Relaxed structures: Ge4Sb2Te7

In Ge4Sb2Te7, one Te atom in 28 (site 4 of 4) was replaced by Cl or Bi. All runs used one cell of 52 atoms, in which the atoms and the lattice relaxed.

Ge4Sb2Te7 (R-3m), relaxed in rVV10 (our DFT code):
{"group": "R-3m", "cell": {"a": 4.336, "c": 73.308}, "sites": [["Ge", "6c", 0, 0, 0.0719], ["Ge", "6c", 0, 0, 0.3094], ["Sb", "6c", 0, 0, 0.4568], ["Te", "3a", 0, 0, 0], ["Te", "6c", 0, 0, 0.147], ["Te", "6c", 0, 0, 0.2382], ["Te", "6c", 0, 0, 0.381]]}

Ge4Sb2Te7 (R-3m), relaxed in LDA (CP2K):
{"group": "R-3m", "cell": {"a": 4.199, "c": 71.052}, "sites": [["Ge", "6c", 0, 0, 0.0715], ["Ge", "6c", 0, 0, 0.3095], ["Sb", "6c", 0, 0, 0.4563], ["Te", "3a", 0, 0, 0], ["Te", "6c", 0, 0, 0.1472], ["Te", "6c", 0, 0, 0.2389], ["Te", "6c", 0, 0, 0.3807]]}

Cl substituting for Te (site 4 of 4) in Ge4Sb2Te7 (R-3m), 1 in 28, relaxed in r2SCAN+rVV10 (our DFT code):
{"group": "R3m", "cell": {"a": 8.466, "c": 72.402}, "sites": [["Cl", "3a", 0, 0, 0.8813], ["Ge", "3a", 0, 0, 0.1902], ["Ge", "3a", 0, 0, 0.4299], ["Ge", "3a", 0, 0, 0.5701], ["Ge", "3a", 0, 0, 0.8103], ["Ge", "9b", 0.0049, 0.5025, 0.4282], ["Ge", "9b", 0.0093, 0.5046, 0.1895], ["Ge", "9b", 0.0095, 0.5047, 0.8086], ["Ge", "9b", 0.1695, 0.3391, 0.9045], ["Sb", "3a", 0, 0, 0.0455], ["Sb", "3a", 0, 0, 0.954], ["Sb", "9b", 0.002, 0.501, 0.0444], ["Sb", "9b", 0.1681, 0.3362, 0.2889], ["Te", "3a", 0, 0, 0.1199], ["Te", "3a", 0, 0, 0.2595], ["Te", "3a", 0, 0, 0.3541], ["Te", "3a", 0, 0, 0.5015], ["Te", "3a", 0, 0, 0.6459], ["Te", "3a", 0, 0, 0.7395], ["Te", "9b", 0, 0.5, 0.2606], ["Te", "9b", 0.0001, 0.5001, 0.1202], ["Te", "9b", 0.0003, 0.5001, 0.8806], ["Te", "9b", 0.0004, 0.5002, 0.5005], ["Te", "9b", 0.0007, 0.5004, 0.6453], ["Te", "9b", 0.1672, 0.3343, 0.0733], ["Te", "9b", 0.1676, 0.3351, 0.6882]]}

Cl substituting for Te (site 4 of 4) in Ge4Sb2Te7 (R-3m), 1 in 28, relaxed in rVV10 (our DFT code):
{"group": "R3m", "cell": {"a": 8.69, "c": 73.097}, "sites": [["Cl", "3a", 0, 0, 0.6178], ["Ge", "3a", 0, 0, 0.0694], ["Ge", "3a", 0, 0, 0.3069], ["Ge", "3a", 0, 0, 0.6876], ["Ge", "3a", 0, 0, 0.9269], ["Ge", "9b", 0.0058, 0.5029, 0.9282], ["Ge", "9b", 0.1678, 0.3356, 0.4072], ["Ge", "9b", 0.1694, 0.3388, 0.6437], ["Ge", "9b", 0.1697, 0.3393, 0.0258], ["Sb", "3a", 0, 0, 0.4556], ["Sb", "3a", 0, 0, 0.5434], ["Sb", "9b", 0.0033, 0.5016, 0.5431], ["Sb", "9b", 0.1673, 0.3346, 0.7913], ["Te", "3a", 0, 0, 0.148], ["Te", "3a", 0, 0, 0.2392], ["Te", "3a", 0, 0, 0.3807], ["Te", "3a", 0, 0, 0.7621], ["Te", "3a", 0, 0, 0.8528], ["Te", "3a", 0, 0, 0.9981], ["Te", "9b", 0.0007, 0.5004, 0.2379], ["Te", "9b", 0.0008, 0.5004, 0.853], ["Te", "9b", 0.0014, 0.5007, 0.7617], ["Te", "9b", 0.0036, 0.5018, 0.1471], ["Te", "9b", 0.1672, 0.3345, 0.9516], ["Te", "9b", 0.1672, 0.3345, 0.7139], ["Te", "9b", 0.1677, 0.3355, 0.3326]]}

Cl substituting for Te (site 4 of 4) in Ge4Sb2Te7 (R-3m), 1 in 28, relaxed in LDA (CP2K):
{"group": "R3m", "cell": {"a": 8.396, "c": 70.772}, "sites": [["Cl", "3a", 0, 0, 0.1187], ["Ge", "3a", 0, 0, 0.1903], ["Ge", "3a", 0, 0, 0.4292], ["Ge", "3a", 0, 0, 0.5712], ["Ge", "3a", 0, 0, 0.8097], ["Ge", "9b", 0.0032, 0.5016, 0.4286], ["Ge", "9b", 0.1685, 0.337, 0.9054], ["Ge", "9b", 0.1691, 0.3383, 0.1433], ["Ge", "9b", 0.17, 0.3399, 0.5246], ["Sb", "3a", 0, 0, 0.0446], ["Sb", "3a", 0, 0, 0.9561], ["Sb", "9b", 0.0028, 0.5014, 0.0434], ["Sb", "9b", 0.1676, 0.3352, 0.2901], ["Te", "3a", 0, 0, 0.2612], ["Te", "3a", 0, 0, 0.3523], ["Te", "3a", 0, 0, 0.4985], ["Te", "3a", 0, 0, 0.6478], ["Te", "3a", 0, 0, 0.7399], ["Te", "3a", 0, 0, 0.8805], ["Te", "9b", 0, 0.5, 0.7387], ["Te", "9b", 0.0009, 0.5005, 0.2608], ["Te", "9b", 0.0015, 0.5007, 0.6473], ["Te", "9b", 0.1667, 0.3334, 0.2134], ["Te", "9b", 0.1668, 0.3335, 0.4522], ["Te", "9b", 0.167, 0.334, 0.8327], ["Te", "9b", 0.1671, 0.3342, 0.6861]]}

Bi substituting for Te (site 4 of 4) in Ge4Sb2Te7 (R-3m), 1 in 28, relaxed in r2SCAN+rVV10 (our DFT code):
{"group": "R3m", "cell": {"a": 8.438, "c": 72.742}, "sites": [["Bi", "3a", 0, 0, 0.8808], ["Ge", "3a", 0, 0, 0.1876], ["Ge", "3a", 0, 0, 0.426], ["Ge", "3a", 0, 0, 0.5694], ["Ge", "3a", 0, 0, 0.8066], ["Ge", "9b", 0.0047, 0.5024, 0.572], ["Ge", "9b", 0.1672, 0.3343, 0.7633], ["Ge", "9b", 0.1678, 0.3357, 0.5256], ["Ge", "9b", 0.168, 0.3359, 0.1445], ["Sb", "3a", 0, 0, 0.0428], ["Sb", "3a", 0, 0, 0.9551], ["Sb", "9b", 0.0018, 0.5009, 0.9559], ["Sb", "9b", 0.1671, 0.3341, 0.3783], ["Te", "3a", 0, 0, 0.1189], ["Te", "3a", 0, 0, 0.2612], ["Te", "3a", 0, 0, 0.3544], ["Te", "3a", 0, 0, 0.4993], ["Te", "3a", 0, 0, 0.6459], ["Te", "3a", 0, 0, 0.739], ["Te", "9b", 0.0012, 0.5006, 0.2608], ["Te", "9b", 0.0013, 0.5006, 0.6459], ["Te", "9b", 0.0015, 0.5008, 0.7387], ["Te", "9b", 0.0028, 0.5014, 0.3538], ["Te", "9b", 0.1669, 0.3337, 0.4523], ["Te", "9b", 0.1671, 0.3343, 0.2137], ["Te", "9b", 0.1675, 0.335, 0.8329]]}

Bi substituting for Te (site 4 of 4) in Ge4Sb2Te7 (R-3m), 1 in 28, relaxed in rVV10 (our DFT code):
{"group": "R3m", "cell": {"a": 8.655, "c": 73.818}, "sites": [["Bi", "3a", 0, 0, 0.1185], ["Ge", "3a", 0, 0, 0.1948], ["Ge", "3a", 0, 0, 0.4304], ["Ge", "3a", 0, 0, 0.5761], ["Ge", "3a", 0, 0, 0.8131], ["Ge", "9b", 0.0009, 0.5005, 0.5707], ["Ge", "9b", 0.0011, 0.5005, 0.8065], ["Ge", "9b", 0.0025, 0.5012, 0.1885], ["Ge", "9b", 0.1702, 0.3404, 0.7593], ["Sb", "3a", 0, 0, 0.0433], ["Sb", "3a", 0, 0, 0.9594], ["Sb", "9b", 0.0003, 0.5002, 0.9566], ["Sb", "9b", 0.1682, 0.3364, 0.3754], ["Te", "3a", 0, 0, 0.2632], ["Te", "3a", 0, 0, 0.3524], ["Te", "3a", 0, 0, 0.501], ["Te", "3a", 0, 0, 0.6474], ["Te", "3a", 0, 0, 0.7374], ["Te", "3a", 0, 0, 0.8825], ["Te", "9b", 0.0009, 0.5005, 0.8822], ["Te", "9b", 0.0011, 0.5005, 0.1191], ["Te", "9b", 0.0014, 0.5007, 0.5007], ["Te", "9b", 0.1672, 0.3343, 0.5966], ["Te", "9b", 0.1673, 0.3345, 0.071], ["Te", "9b", 0.1673, 0.3346, 0.6856], ["Te", "9b", 0.1682, 0.3365, 0.9813]]}

Bi substituting for Te (site 4 of 4) in Ge4Sb2Te7 (R-3m), 1 in 28, relaxed in LDA (CP2K):
{"group": "R3m", "cell": {"a": 8.376, "c": 71.014}, "sites": [["Bi", "3a", 0, 0, 0.8806], ["Ge", "3a", 0, 0, 0.1905], ["Ge", "3a", 0, 0, 0.428], ["Ge", "3a", 0, 0, 0.5721], ["Ge", "3a", 0, 0, 0.8093], ["Ge", "9b", 0.0035, 0.5018, 0.5717], ["Ge", "9b", 0.1672, 0.3344, 0.7622], ["Ge", "9b", 0.1678, 0.3356, 0.1435], ["Ge", "9b", 0.1682, 0.3365, 0.5247], ["Sb", "3a", 0, 0, 0.0431], ["Sb", "3a", 0, 0, 0.9575], ["Sb", "9b", 0.0015, 0.5008, 0.9566], ["Sb", "9b", 0.1671, 0.3341, 0.3769], ["Te", "3a", 0, 0, 0.1187], ["Te", "3a", 0, 0, 0.2615], ["Te", "3a", 0, 0, 0.3524], ["Te", "3a", 0, 0, 0.4993], ["Te", "3a", 0, 0, 0.6474], ["Te", "3a", 0, 0, 0.7383], ["Te", "9b", 0.0001, 0.5001, 0.8804], ["Te", "9b", 0.0002, 0.5001, 0.2614], ["Te", "9b", 0.0006, 0.5003, 0.1186], ["Te", "9b", 0.0009, 0.5005, 0.7381], ["Te", "9b", 0.0009, 0.5005, 0.3522], ["Te", "9b", 0.1668, 0.3336, 0.8327], ["Te", "9b", 0.1674, 0.3347, 0.9813]]}
